Relaxed point defects in GeSi2ZnLi6Te2Se8 (P21)

Each is one defect in a periodic cell, named by the atoms that it adds and removes. Nearby atoms may have rearranged, and its site needn't be the most stable one. Unless it was free, the lattice is the bulk crystal's, which may come from another functional.

Se in place of one Li atom (Ge4Li23Se33Si8Te8Zn4, charge +2, atomic moments summing to 0.6 μB), loosely relaxed in r2SCAN+rVV10:
80
Lattice="3.4449 6.643 -10.4202 3.4449 -6.643 -10.4202 -13.8463 0 -0.0208" pbc="T T T"
Se -6.373 0.072 -19.95
Se 0.549 0.108 -19.644
Ge -7.419 0.923 -18.093
Te 3.966 -0.006 -17.868
Se -2.861 0.095 -17.639
Zn -0.494 0.816 -17.523
Te -6.34 -0.041 -15.88
Li -6.378 -2.815 -15.832
Si -3.927 0.836 -15.785
Se -4.007 3.113 -15.757
Si 0.381 -2.515 -15.486
Se 0.456 -0.24 -15.519
Te 2.795 -3.401 -15.426
Li 2.786 0.471 -15.438
Te 2.791 3.242 -15.364
Zn -3.064 -2.502 -13.78
Se -3.182 -0.029 -13.831
Zn -3.046 4.158 -13.762
Se -0.709 -3.26 -13.651
Li -0.832 0.861 -13.663
Se -0.684 3.399 -13.633
Te -7.492 -3.39 -13.39
Se 3.971 -0.155 -13.384
Li -7.484 0.478 -13.368
Te -7.473 3.258 -13.348
Ge 3.975 4.237 -13.268
Ge 3.895 -2.502 -13.212
Se -4.083 -3.225 -11.647
Se -4.063 3.425 -11.635
Li -4.008 -5.794 -11.481
Li 0.427 -2.512 -11.504
Li -4.024 0.843 -11.507
Li 0.373 4.204 -11.473
Li 2.522 -5.765 -11.366
Se 2.787 -3.233 -11.355
Se -6.282 -0.19 -11.374
Se 0.003 0.015 -11.4
Si -6.205 -2.422 -11.344
Si -6.17 4.264 -11.318
Se 2.898 3.583 -11.217
Se 2.537 1.139 -11.007
Si -0.769 -5.722 -9.505
Se -0.69 -3.49 -9.504
Se -7.079 -3.276 -9.481
Li -9.512 -2.654 -9.535
Si -0.807 0.931 -9.476
Se -0.689 3.148 -9.495
Se -7.021 3.377 -9.454
Li -7.445 -5.773 -9.391
Li -2.966 -2.513 -9.376
Se -9.695 0.118 -9.432
Li -7.218 0.926 -9.393
Li -2.969 4.18 -9.365
Se -2.902 0.082 -9.224
Li -9.35 4.264 -9.224
Se -10.873 -3.397 -7.553
Li 0.573 -2.917 -7.492
Te 0.546 -0.083 -7.503
Ge -10.912 0.968 -7.548
Se -10.942 3.272 -7.524
Li 0.513 3.876 -7.486
Li -6.162 -2.52 -7.267
Se -6.288 0.046 -7.207
Li -6.134 4.195 -7.247
Zn -3.935 0.813 -7.075
Se -3.774 -3.352 -7.014
Se -3.792 3.28 -7.032
Te -9.762 -0.073 -5.452
Li -9.824 -2.885 -5.427
Si -7.349 0.841 -5.369
Se -7.463 3.11 -5.375
Si -3.062 -2.482 -5.057
Se -2.954 -0.212 -5.079
Li -0.581 0.444 -5.023
Se -6.619 -0.014 -3.411
Li -4.232 0.825 -3.134
Se 0.451 -0.101 -2.866
Li -10.994 0.467 -2.921
Se -9.723 -0.16 -0.932
Se -3.318 0.032 -0.929

Se in place of one Li atom (Ge4Li23Se33Si8Te8Zn4, charge -2, atomic moments summing to 0.6 μB), loosely relaxed in r2SCAN+rVV10:
80
Lattice="3.4449 6.643 -10.4202 3.4449 -6.643 -10.4202 -13.8463 0 -0.0208" pbc="T T T"
Se -6.309 -0.06 -19.904
Se 0.603 0.099 -19.657
Ge -7.292 0.937 -18.083
Te 4.063 -0.023 -17.921
Se -2.921 0.1 -17.639
Zn -0.549 0.85 -17.584
Li -6.325 -2.687 -15.773
Si -3.971 0.847 -15.766
Se -3.973 3.134 -15.753
Si 0.354 -2.498 -15.688
Te -6.416 0.11 -15.712
Se 0.446 -0.201 -15.635
Li 2.813 0.585 -15.631
Te 2.826 3.329 -15.488
Se -3.121 -0.017 -13.852
Se -0.635 -3.188 -13.753
Zn -3.002 4.18 -13.76
Zn -2.995 -2.504 -13.727
Se -0.638 3.382 -13.689
Li -0.705 0.793 -13.594
Se 3.356 -0.234 -13.45
Te -7.487 3.228 -13.429
Te -7.162 -3.357 -13.33
Ge 3.897 -2.604 -13.313
Ge 3.953 4.266 -13.236
Se -8.365 -0.127 -12.187
Se -4.071 3.45 -11.651
Li -3.835 0.911 -11.558
Li -3.944 -5.818 -11.506
Se -3.794 -3.263 -11.528
Li 0.548 -2.466 -11.523
Li 0.481 4.186 -11.518
Se 2.808 -3.399 -11.385
Li 2.589 0.861 -11.356
Se 2.826 3.395 -11.425
Si -6.235 4.241 -11.427
Li 2.614 -5.88 -11.342
Si -5.964 -2.504 -11.277
Se 0.152 0.048 -11.327
Se -5.888 -0.279 -11.049
Li -9.383 -2.377 -9.81
Se -7.139 3.346 -9.589
Si -0.707 -5.716 -9.506
Se -0.595 -3.49 -9.486
Se -6.998 -3.367 -9.483
Se -9.801 0.129 -9.477
Li -7.454 0.865 -9.468
Si -0.718 0.936 -9.471
Se -0.667 3.174 -9.545
Li -9.607 4.033 -9.459
Li -7.449 -5.81 -9.43
Li -2.959 4.151 -9.366
Li -2.825 -2.426 -9.305
Se -2.85 0.137 -9.215
Se -10.698 -3.379 -7.655
Li 0.76 -2.814 -7.563
Ge -10.847 0.918 -7.575
Li 0.594 3.846 -7.555
Te 0.516 -0.054 -7.422
Se -10.886 3.257 -7.412
Li -6.402 4.201 -7.358
Li -6.22 -2.449 -7.311
Se -6.367 0.111 -7.225
Zn -4.009 0.881 -7.152
Se -4.067 3.357 -7.166
Se -3.828 -3.314 -7.069
Li -9.796 -2.824 -5.442
Te -9.785 -0.06 -5.308
Si -7.396 0.852 -5.336
Se -7.432 3.131 -5.315
Te -0.783 3.199 -5.268
Si -3.037 -2.469 -5.122
Se -3.021 -0.193 -5.144
Li -0.668 0.489 -5.05
Se -6.526 0.01 -3.411
Li -4.155 0.911 -3.154
Se 0.459 -0.048 -2.939
Li -10.982 0.592 -2.838
Se -3.308 0.033 -0.953
Se -9.665 -0.169 -0.921

Se in place of one Zn atom (Ge4Li24Se33Si8Te8Zn3, charge +2), loosely relaxed in r2SCAN+rVV10:
80
Lattice="3.4449 6.643 -10.4202 3.4449 -6.643 -10.4202 -13.8463 0 -0.0208" pbc="T T T"
Se -6.346 0.006 -19.918
Se 0.632 0.039 -19.647
Ge -7.34 0.925 -18.078
Te 4.058 -0.075 -17.863
Se -3.015 0.017 -17.635
Se -0.57 0.832 -17.492
Li -6.4 -2.897 -15.838
Te -6.313 -0.083 -15.838
Se -3.981 3.115 -15.754
Si -3.965 0.861 -15.673
Si 0.43 -2.625 -15.467
Se 0.548 -0.279 -15.48
Li 2.92 0.555 -15.495
Te 2.84 -3.403 -15.439
Te 2.826 3.302 -15.445
Zn -3.035 -2.513 -13.77
Se -3.072 -0.024 -13.818
Zn -3.021 4.174 -13.753
Se -0.653 3.43 -13.659
Se -0.652 -3.214 -13.584
Li -0.738 0.9 -13.505
Te -7.532 -3.358 -13.391
Te -7.506 3.268 -13.403
Se 3.784 -0.133 -13.338
Li -7.668 0.483 -13.293
Ge 3.852 -2.452 -13.172
Ge 3.894 4.228 -13.177
Se -4.082 -3.235 -11.667
Se -4.066 3.416 -11.661
Li -4.02 -5.785 -11.621
Li -4.002 0.84 -11.49
Li 0.505 4.143 -11.459
Li 2.538 -5.888 -11.37
Li 0.521 -2.454 -11.384
Si -6.215 -2.403 -11.374
Se -6.265 -0.177 -11.399
Si -6.2 4.222 -11.372
Se 2.822 -3.348 -11.338
Se 0.126 0.014 -11.349
Li 2.559 0.826 -11.341
Se 2.84 3.361 -11.346
Li -7.496 -5.725 -9.565
Se -7.065 -3.286 -9.508
Li -9.514 -2.502 -9.506
Li -2.911 -2.407 -9.543
Se -9.776 0.026 -9.518
Si -0.749 0.914 -9.504
Se -0.706 3.146 -9.528
Se -7.071 3.35 -9.515
Li -9.505 4.112 -9.485
Si -0.646 -5.682 -9.398
Se -0.659 -3.477 -9.397
Li -7.439 0.861 -9.442
Li -3.015 3.975 -9.362
Se -2.893 0.123 -9.213
Ge -10.82 0.914 -7.688
Se -10.86 3.232 -7.559
Li 0.6 3.762 -7.562
Se -10.806 -3.412 -7.529
Li 0.674 -2.771 -7.464
Te 0.557 -0.016 -7.469
Li -6.309 -2.405 -7.317
Li -6.22 4.035 -7.288
Se -6.31 0.119 -7.237
Se -3.821 -3.087 -7.079
Zn -3.951 0.807 -7.099
Se -3.843 3.291 -7.001
Li -9.798 -2.8 -5.399
Te -9.785 -0.032 -5.427
Si -7.386 0.837 -5.376
Se -7.468 3.118 -5.329
Se -2.934 -0.157 -5.091
Si -2.995 -2.425 -5.041
Li -0.546 0.455 -5.019
Se -6.561 -0.007 -3.446
Li -4.221 0.885 -3.168
Se 0.459 -0.099 -2.879
Li -11.002 0.496 -2.907
Se -9.677 -0.188 -0.955
Se -3.535 -0.015 -0.896

Se in place of one Zn atom (Ge4Li24Se33Si8Te8Zn3, charge +1, atomic moments summing to 0.6 μB), loosely relaxed in r2SCAN+rVV10:
80
Lattice="3.4449 6.643 -10.4202 3.4449 -6.643 -10.4202 -13.8463 0 -0.0208" pbc="T T T"
Se 0.781 -0.046 -19.883
Se -6.295 -0.007 -19.841
Ge -7.367 0.917 -18.043
Te 4.025 -0.047 -17.925
Se -0.648 0.339 -17.652
Se -3.212 -0.049 -17.558
Li -6.379 -2.812 -15.827
Te -6.466 -0.022 -15.715
Se -4.021 3.112 -15.727
Se 0.464 -0.28 -15.574
Li 2.85 0.606 -15.579
Si -4.071 0.852 -15.634
Si 0.413 -2.634 -15.495
Te 2.828 -3.412 -15.448
Te 2.818 3.347 -15.433
Se -3.112 -0.006 -13.788
Zn -3.045 -2.491 -13.734
Zn -3.028 4.165 -13.74
Se -0.66 -3.218 -13.605
Li -0.773 0.95 -13.557
Se -0.655 3.474 -13.635
Te -7.527 -3.352 -13.387
Se 3.712 -0.113 -13.415
Te -7.499 3.297 -13.395
Ge 3.854 -2.426 -13.202
Li -7.773 0.558 -13.212
Ge 3.905 4.255 -13.183
Li -4.029 -5.771 -11.561
Se -4.087 -3.21 -11.622
Se -4.083 3.398 -11.65
Li -4.017 0.825 -11.47
Li 0.513 4.198 -11.462
Si -6.223 -2.396 -11.358
Li 0.522 -2.436 -11.434
Se -6.292 -0.167 -11.407
Se 0.126 0.037 -11.395
Li 2.566 0.833 -11.36
Se 2.847 3.371 -11.36
Li 2.744 -5.803 -11.342
Se 2.85 -3.275 -11.334
Si -6.205 4.222 -11.345
Si -0.58 -5.713 -9.585
Li -7.461 -5.708 -9.457
Se -0.671 -3.495 -9.513
Se -7.082 -3.255 -9.484
Li -9.515 -2.468 -9.476
Se -9.764 0.062 -9.513
Si -0.734 0.905 -9.525
Se -0.663 3.135 -9.521
Se -7.082 3.323 -9.505
Li -9.518 4.093 -9.478
Li -2.941 -2.473 -9.374
Li -7.404 0.83 -9.398
Li -2.951 4.008 -9.398
Se -2.871 0.101 -9.219
Ge -10.821 0.918 -7.671
Se -10.852 -3.41 -7.54
Li 0.611 -2.824 -7.53
Te 0.574 -0.042 -7.502
Se -10.859 3.236 -7.528
Li 0.607 3.8 -7.545
Li -6.221 -2.463 -7.263
Li -6.249 4.041 -7.273
Se -6.297 0.091 -7.197
Zn -3.926 0.792 -7.096
Se -3.816 -3.168 -7.013
Se -3.846 3.278 -7.036
Li -9.823 -2.799 -5.419
Te -9.775 -0.035 -5.426
Si -7.373 0.832 -5.343
Se -7.465 3.111 -5.297
Si -3.031 -2.394 -5.061
Se -2.928 -0.119 -5.065
Li -0.535 0.437 -5.043
Se -6.579 -0.008 -3.399
Li -4.211 0.865 -3.127
Se 0.512 -0.072 -2.91
Li -10.953 0.497 -2.89
Se -3.139 0.071 -1.009
Se -9.691 -0.186 -0.892

Se in place of one Si atom (Ge4Li24Se33Si7Te8Zn4, charge +2), loosely relaxed in r2SCAN+rVV10:
80
Lattice="3.4449 6.643 -10.4202 3.4449 -6.643 -10.4202 -13.8463 0 -0.0208" pbc="T T T"
Se -0.395 -0.025 -20.043
Se -6.359 -0.027 -19.893
Ge -7.319 0.914 -18.035
Te 4.087 -0.099 -17.82
Se -3.176 0.019 -17.584
Zn -0.878 0.752 -17.65
Li -6.339 -2.754 -15.84
Se 0.426 -0.233 -15.808
Te -6.461 0.033 -15.692
Si -4.031 0.849 -15.673
Se -3.999 3.122 -15.746
Si 0.42 -2.504 -15.579
Te 2.835 -3.349 -15.457
Li 2.745 0.531 -15.463
Te 2.884 3.29 -15.396
Zn -2.993 -2.443 -13.811
Se -3.085 0.015 -13.815
Zn -2.991 4.101 -13.758
Se -0.631 -3.192 -13.69
Li -0.655 0.775 -13.663
Se -0.638 3.347 -13.633
Te -7.463 -3.359 -13.412
Se 3.829 -0.087 -13.383
Te -7.386 3.53 -13.334
Ge 3.918 -2.406 -13.231
Li -7.713 0.736 -13.232
Ge 3.916 4.3 -13.141
Li -4.12 -5.513 -11.925
Se -4.038 -3.078 -11.662
Li 0.613 -2.448 -11.599
Se -4.007 3.297 -11.624
Li -3.95 0.702 -11.454
Li 0.516 4.079 -11.454
Si -6.202 -2.335 -11.404
Se -6.289 -0.111 -11.444
Li 2.543 0.795 -11.378
Li 2.695 -5.732 -11.348
Se 2.921 -3.243 -11.347
Se 0.098 -0.011 -11.349
Se 2.889 3.361 -11.336
Si -6.089 4.046 -11.179
Se -5.949 6.383 -10.803
Se -0.595 -3.448 -9.605
Se -0.748 -5.773 -9.494
Se -7.024 -3.199 -9.51
Li -9.474 -2.428 -9.472
Se -9.802 0.083 -9.506
Si -0.769 0.891 -9.498
Se -0.74 3.132 -9.534
Li -7.405 0.706 -9.375
Se -7.072 3.205 -9.404
Li -9.492 4.083 -9.436
Li -3.056 4.066 -9.36
Li -7.602 -5.589 -9.272
Li -2.978 -2.528 -9.342
Se -2.869 0.03 -9.168
Ge -10.838 0.945 -7.66
Se -10.882 -3.417 -7.59
Li 0.583 3.701 -7.567
Li 0.593 -2.766 -7.495
Te 0.548 0.005 -7.45
Se -10.867 3.261 -7.511
Li -6.12 -2.517 -7.261
Se -6.265 0.024 -7.195
Li -6.184 4.125 -7.237
Zn -3.912 0.761 -7.063
Se -3.83 3.22 -7.053
Se -3.759 -3.445 -7.04
Li -9.783 -2.805 -5.501
Te -9.758 -0.044 -5.453
Si -7.356 0.807 -5.383
Se -7.445 3.085 -5.326
Si -3.01 -2.559 -5.068
Se -2.932 -0.275 -5.067
Li -0.573 0.503 -4.963
Se -6.586 -0.063 -3.425
Li -4.241 0.893 -3.217
Li -10.868 0.491 -2.921
Se 0.562 -0.022 -2.839
Se -3.188 0.038 -0.991

Se in place of one Si atom (Ge4Li24Se33Si7Te8Zn4, charge +1, atomic moments summing to 0.6 μB), loosely relaxed in r2SCAN+rVV10:
80
Lattice="3.4449 6.643 -10.4202 3.4449 -6.643 -10.4202 -13.8463 0 -0.0208" pbc="T T T"
Se -6.37 -0.019 -19.862
Se 0.211 0.203 -19.905
Ge -7.332 0.853 -17.974
Se -2.944 0.079 -17.643
Zn -0.616 0.834 -17.612
Te 4.179 -0.239 -17.54
Li -6.367 -2.84 -15.844
Se -3.994 3.129 -15.772
Se 0.504 -0.19 -15.681
Te -6.279 -0.052 -15.733
Si -3.894 0.854 -15.737
Si 0.424 -2.467 -15.569
Te 2.821 -3.366 -15.431
Te 2.842 3.313 -15.431
Li 2.827 0.565 -15.322
Zn -3.013 -2.439 -13.816
Se -3.034 0.027 -13.824
Zn -3.026 4.137 -13.769
Se -0.643 -3.178 -13.698
Li -0.634 0.842 -13.609
Se -0.65 3.417 -13.643
Te -7.513 -3.384 -13.404
Te -7.469 3.348 -13.396
Li -7.617 0.569 -13.319
Ge 3.883 -2.435 -13.182
Se 3.871 -0.115 -13.246
Ge 3.91 4.247 -13.177
Li -4.117 -5.659 -11.803
Se -4.073 -3.157 -11.707
Se -4.058 3.375 -11.657
Li 0.572 -2.448 -11.582
Li -3.977 0.795 -11.507
Si -6.217 -2.381 -11.403
Se -6.271 -0.154 -11.415
Se 2.852 3.359 -11.352
Li 0.485 4.092 -11.436
Li 2.596 -5.852 -11.319
Se 2.856 -3.331 -11.339
Se 0.124 0.011 -11.329
Li 2.569 0.807 -11.292
Si -6.176 4.174 -11.303
Se -0.759 -3.39 -9.65
Se -0.844 -5.731 -9.459
Se -7.042 -3.266 -9.523
Se -9.8 -0.032 -9.462
Si -0.77 0.9 -9.484
Se -0.725 3.138 -9.492
Se -7.073 3.259 -9.489
Li -9.488 4.094 -9.477
Li -7.53 -5.721 -9.366
Li -9.522 -2.564 -9.444
Li -3.096 -2.467 -9.391
Li -7.448 0.776 -9.424
Li -3.003 4.184 -9.412
Se -2.896 0.086 -9.206
Li 0.554 -2.822 -7.577
Ge -10.827 0.87 -7.632
Se -10.834 3.188 -7.551
Se -10.921 -3.472 -7.522
Li 0.627 3.666 -7.531
Te 0.537 -0.039 -7.445
Li -6.177 -2.472 -7.298
Li -6.21 4.16 -7.312
Se -6.295 0.079 -7.229
Zn -3.941 0.835 -7.1
Se -3.825 3.309 -7.073
Se -3.795 -3.339 -7.033
Li -9.801 -2.807 -5.458
Te -9.768 -0.039 -5.39
Si -7.369 0.834 -5.387
Se -7.444 3.114 -5.359
Si -3.021 -2.482 -5.075
Se -2.941 -0.2 -5.102
Li -0.569 0.489 -4.976
Se -6.563 -0.024 -3.448
Li -4.237 0.929 -3.239
Se 0.495 -0.074 -2.849
Li -10.936 0.461 -2.764
Se -3.369 0.026 -0.991
Se -9.62 -0.223 -0.72

Se in place of one Ge atom (Ge3Li24Se33Si8Te8Zn4, charge +2), relaxed in r2SCAN+rVV10:
80
Lattice="3.4449 6.643 -10.4202 3.4449 -6.643 -10.4202 -13.8463 0 -0.0208" pbc="T T T"
Se -6.515 0.028 -19.867
Se 0.61 0.06 -19.662
Te 3.799 -0.061 -17.952
Se -7.497 0.759 -17.908
Se -2.761 0.097 -17.777
Zn -0.393 0.896 -17.581
Si -3.716 0.99 -15.987
Li -6.345 -2.915 -15.826
Si 0.374 -2.472 -15.513
Se 0.352 -0.183 -15.508
Te 2.788 -3.321 -15.443
Li 2.721 0.538 -15.4
Te 2.829 3.302 -15.412
Te -5.852 -0.138 -15.297
Se -3.515 -0.158 -13.95
Zn -3.04 -2.735 -13.761
Se -0.652 3.432 -13.667
Zn -2.985 4.211 -13.744
Se -0.658 -3.225 -13.637
Li -0.655 0.938 -13.496
Te -7.511 -3.346 -13.408
Se 3.9 -0.069 -13.373
Te -7.504 3.315 -13.407
Ge 3.876 -2.388 -13.21
Ge 3.887 4.274 -13.175
Li -7.648 0.616 -13.054
Se -4.078 3.436 -11.679
Se -4.093 -3.258 -11.615
Li -4.042 -5.836 -11.503
Li 0.505 -2.433 -11.497
Li 0.489 4.169 -11.477
Li 2.521 -5.749 -11.44
Se 2.832 -3.253 -11.362
Se 0.104 0.026 -11.354
Li 2.567 0.838 -11.398
Li -4.005 0.899 -11.36
Si -6.216 4.236 -11.36
Si -6.234 -2.441 -11.347
Se -6.221 -0.208 -11.28
Se 2.839 3.382 -11.346
Si -0.756 -5.697 -9.64
Se -0.66 -3.484 -9.567
Se -7.141 -3.317 -9.508
Li -9.549 -2.49 -9.496
Se -9.816 0.039 -9.511
Si -0.746 0.927 -9.494
Se -0.682 3.154 -9.52
Se -7.062 3.323 -9.511
Li -9.501 4.034 -9.477
Li -7.53 -5.772 -9.428
Li -2.914 -2.442 -9.409
Li -7.461 0.836 -9.375
Li -2.961 4.109 -9.398
Se -2.868 0.112 -9.199
Ge -10.843 0.923 -7.665
Se -10.932 -3.529 -7.51
Li 0.512 -2.797 -7.521
Se -10.863 3.252 -7.524
Li 0.589 3.751 -7.529
Li -6.091 -2.447 -7.42
Te 0.543 -0.015 -7.446
Li -6.192 4.143 -7.314
Se -6.27 0.067 -7.239
Se -3.731 -3.305 -7.073
Zn -3.924 0.848 -7.095
Se -3.819 3.322 -7.042
Te -9.774 -0.104 -5.46
Se -7.312 -3.427 -5.428
Li -9.742 -2.899 -5.413
Si -7.366 0.78 -5.401
Se -7.445 3.055 -5.385
Si -3.011 -2.456 -5.096
Se -2.936 -0.185 -5.109
Li -0.576 0.528 -4.974
Se -6.592 0.009 -3.42
Li -4.205 0.852 -3.196
Li -10.954 0.497 -2.94
Se 0.498 -0.048 -2.847
Se -3.298 0.023 -1.018
Se -9.755 -0.176 -0.905

Se in place of one Ge atom (Ge3Li24Se33Si8Te8Zn4, charge +1, atomic moments summing to 0.6 μB), relaxed in r2SCAN+rVV10:
80
Lattice="3.4449 6.643 -10.4202 3.4449 -6.643 -10.4202 -13.8463 0 -0.0208" pbc="T T T"
Se -6.468 0.136 -20.047
Se 0.482 0.109 -19.651
Se -7.452 0.865 -18.076
Te 3.753 -0.078 -17.945
Se -2.861 0.07 -17.632
Zn -0.518 0.859 -17.513
Li -6.331 -2.91 -15.846
Se -3.984 3.098 -15.756
Si -3.838 0.827 -15.737
Te -6.176 -0.14 -15.633
Te 2.831 -3.353 -15.45
Si 0.412 -2.487 -15.519
Se 0.486 -0.205 -15.541
Li 2.824 0.564 -15.413
Te 2.843 3.322 -15.4
Zn -3 -2.52 -13.765
Se -3.065 -0.033 -13.796
Zn -3.023 4.148 -13.751
Se -0.636 -3.243 -13.657
Se -0.657 3.411 -13.65
Li -0.679 0.856 -13.536
Te -7.496 -3.344 -13.406
Se 3.927 -0.06 -13.351
Te -7.504 3.298 -13.402
Ge 3.896 -2.377 -13.235
Li -7.553 0.54 -13.237
Ge 3.893 4.238 -13.138
Se -4.062 -3.232 -11.649
Se -4.078 3.416 -11.638
Li -4.039 -5.801 -11.543
Li 2.358 -5.7 -11.506
Li 0.477 -2.437 -11.494
Li -3.979 0.837 -11.479
Li 0.477 4.152 -11.458
Se 2.834 -3.229 -11.391
Si -6.19 -2.415 -11.356
Li 2.603 0.802 -11.369
Si -6.206 4.229 -11.352
Se -6.24 -0.185 -11.314
Se 0.163 0.036 -11.327
Se 2.827 3.345 -11.324
Si -0.855 -5.716 -9.588
Li -9.464 -2.503 -9.57
Se -0.684 -3.496 -9.546
Se -7.064 -3.318 -9.507
Se -9.78 0.022 -9.49
Si -0.748 0.913 -9.491
Se -0.697 3.144 -9.499
Se -7.107 3.358 -9.506
Li -9.528 4.146 -9.494
Li -7.447 -5.795 -9.392
Li -2.951 -2.469 -9.385
Li -7.431 0.857 -9.374
Li -2.966 4.156 -9.381
Se -2.874 0.097 -9.213
Ge -10.835 0.913 -7.668
Se -10.88 -3.407 -7.623
Li 0.532 -2.8 -7.526
Se -10.852 3.239 -7.54
Li 0.605 3.77 -7.536
Te 0.553 -0.017 -7.43
Li -6.175 -2.498 -7.298
Li -6.19 4.144 -7.3
Se -6.272 0.062 -7.219
Zn -3.919 0.831 -7.099
Se -3.783 -3.32 -7.031
Se -3.81 3.307 -7.044
Te -9.768 -0.065 -5.451
Li -9.803 -2.864 -5.442
Si -7.35 0.806 -5.375
Se -7.417 3.083 -5.344
Si -3.026 -2.469 -5.071
Se -2.924 -0.191 -5.1
Li -0.544 0.494 -4.917
Se -6.596 -0.027 -3.414
Li -4.236 0.851 -3.203
Li -10.95 0.503 -2.942
Se 0.505 -0.078 -2.756
Se -3.421 -0.005 -0.989
Se -9.733 -0.181 -0.92

Te in place of one Li atom (Ge4Li23Se32Si8Te9Zn4, charge +1), loosely relaxed in r2SCAN+rVV10:
80
Lattice="3.4449 6.643 -10.4202 3.4449 -6.643 -10.4202 -13.8463 0 -0.0208" pbc="T T T"
Se -6.32 0.106 -19.958
Se 0.583 0.103 -19.67
Ge -7.39 0.943 -18.112
Te 4.003 -0.017 -17.929
Se -2.822 0.084 -17.664
Zn -0.458 0.806 -17.541
Te -6.306 -0.038 -15.906
Li -6.347 -2.808 -15.809
Si -3.91 0.831 -15.824
Se -4 3.111 -15.775
Si 0.421 -2.523 -15.514
Se 0.507 -0.244 -15.545
Li 2.853 0.443 -15.515
Te 2.791 3.227 -15.377
Se -3.17 -0.034 -13.87
Zn -3.027 -2.507 -13.773
Zn -3.044 4.135 -13.766
Se -0.668 -3.25 -13.667
Li -0.825 0.851 -13.721
Se 4.127 -0.179 -13.598
Se -0.678 3.381 -13.64
Te -7.435 -3.447 -13.404
Li -7.415 0.459 -13.415
Te -7.507 3.245 -13.354
Ge 3.978 -2.439 -13.34
Ge 3.936 4.265 -13.258
Se -4.084 3.385 -11.65
Se -4.045 -3.222 -11.639
Li -3.988 -5.793 -11.499
Se 2.857 -3.186 -11.464
Li 0.481 -2.526 -11.515
Li -3.996 0.796 -11.513
Li 0.305 4.258 -11.469
Li 2.601 -5.72 -11.41
Si -6.188 -2.44 -11.373
Se -6.265 -0.208 -11.389
Se -0.262 -0.062 -11.425
Si -6.192 4.226 -11.328
Se 2.826 3.716 -11.213
Te 2.314 1.161 -10.896
Li -9.503 -2.635 -9.578
Si -0.736 -5.712 -9.533
Se -0.673 -3.481 -9.514
Se -7.059 -3.283 -9.499
Si -0.907 0.913 -9.479
Se -0.773 3.138 -9.515
Se -7.058 3.349 -9.464
Li -7.399 -5.766 -9.397
Li -2.953 -2.497 -9.368
Se -9.641 0.067 -9.365
Li -7.224 0.888 -9.395
Li -3.033 4.168 -9.366
Li -9.4 4.261 -9.255
Se -3.001 0.083 -9.157
Se -10.856 -3.38 -7.573
Te 0.542 -0.088 -7.554
Li 0.542 3.84 -7.554
Li 0.585 -2.908 -7.497
Ge -10.872 0.93 -7.528
Se -10.908 3.243 -7.48
Li -6.168 -2.518 -7.285
Li -6.183 4.179 -7.259
Se -6.326 0.034 -7.173
Se -3.784 -3.356 -7.022
Zn -3.994 0.832 -7.029
Se -3.84 3.291 -7.033
Li -9.825 -2.885 -5.42
Te -9.778 -0.084 -5.364
Si -7.378 0.818 -5.328
Se -7.446 3.09 -5.348
Si -3.054 -2.493 -5.066
Se -2.955 -0.222 -5.078
Li -0.584 0.429 -5.099
Te -0.638 3.2 -5.083
Se -6.579 -0.033 -3.393
Li -4.211 0.85 -3.153
Se 0.463 -0.07 -2.948
Li -10.993 0.458 -2.866
Se -3.271 0.087 -0.968
Se -9.689 -0.193 -0.919

Te in place of one Li atom (Ge4Li23Se32Si8Te9Zn4, charge +3), loosely relaxed in r2SCAN+rVV10:
80
Lattice="3.4449 6.643 -10.4202 3.4449 -6.643 -10.4202 -13.8463 0 -0.0208" pbc="T T T"
Se -6.366 0.159 -19.985
Se 0.558 0.105 -19.598
Ge -7.412 0.944 -18.095
Te 3.992 -0.022 -17.898
Se -2.792 0.053 -17.609
Zn -0.462 0.838 -17.476
Te -6.275 -0.064 -15.93
Li -6.343 -2.83 -15.846
Si -3.882 0.831 -15.793
Se -3.996 3.103 -15.758
Li 2.762 0.572 -15.58
Te 2.796 -3.407 -15.458
Si 0.367 -2.494 -15.492
Te 2.776 3.285 -15.473
Se 0.471 -0.225 -15.436
Zn -3.079 -2.485 -13.787
Se -3.219 -0.022 -13.796
Se 4.356 -0.003 -13.766
Zn -3.055 4.145 -13.751
Se -0.726 -3.292 -13.688
Li -0.859 0.861 -13.59
Se -0.682 3.403 -13.632
Ge 4.1 -2.358 -13.483
Te -7.431 -3.454 -13.381
Li -7.079 0.604 -13.401
Te -7.432 3.318 -13.438
Ge 3.934 4.096 -13.283
Se -4.046 -3.22 -11.643
Se -4.097 3.412 -11.631
Li -3.975 -5.793 -11.454
Li 0.308 -2.61 -11.542
Se 2.878 -2.582 -11.495
Te 2.743 0.349 -11.453
Li -4.095 0.84 -11.476
Li 0.47 4.189 -11.51
Se 2.856 3.153 -11.368
Li 2.44 -5.763 -11.295
Si -6.173 -2.459 -11.297
Se -6.345 -0.236 -11.264
Se -0.042 -0.053 -11.262
Si -6.196 4.286 -11.347
Si -0.771 -5.733 -9.495
Se -0.675 -3.501 -9.488
Se -6.996 -3.388 -9.455
Li -9.397 -2.772 -9.477
Se -0.669 3.183 -9.529
Se -7.153 3.435 -9.52
Li -9.54 4.261 -9.486
Li -7.383 -5.882 -9.362
Li -2.952 -2.499 -9.354
Li -7.339 0.988 -9.365
Si -0.84 0.988 -9.375
Li -2.958 4.193 -9.396
Se -9.736 -0.028 -9.239
Se -2.923 0.114 -9.209
Se -10.889 -3.38 -7.584
Li 0.591 -2.817 -7.528
Ge -10.985 1.043 -7.485
Se -10.925 3.333 -7.545
Li 0.521 3.881 -7.51
Te 0.479 -0.011 -7.397
Li -6.18 -2.486 -7.26
Li -6.155 4.146 -7.32
Se -6.332 0.073 -7.222
Zn -3.987 0.841 -7.069
Se -3.764 3.304 -7.052
Se -3.804 -3.338 -7.024
Li -9.787 -2.831 -5.503
Te -9.8 -0.028 -5.43
Si -7.366 0.857 -5.363
Se -7.437 3.122 -5.387
Si -3.09 -2.474 -5.071
Se -3.007 -0.203 -5.089
Li -0.643 0.421 -4.882
Se -6.662 -0.026 -3.413
Li -4.287 0.793 -3.151
Li -11.098 0.372 -2.887
Se 0.364 -0.237 -2.758
Se -9.696 -0.137 -0.965
Se -3.348 0.039 -0.945
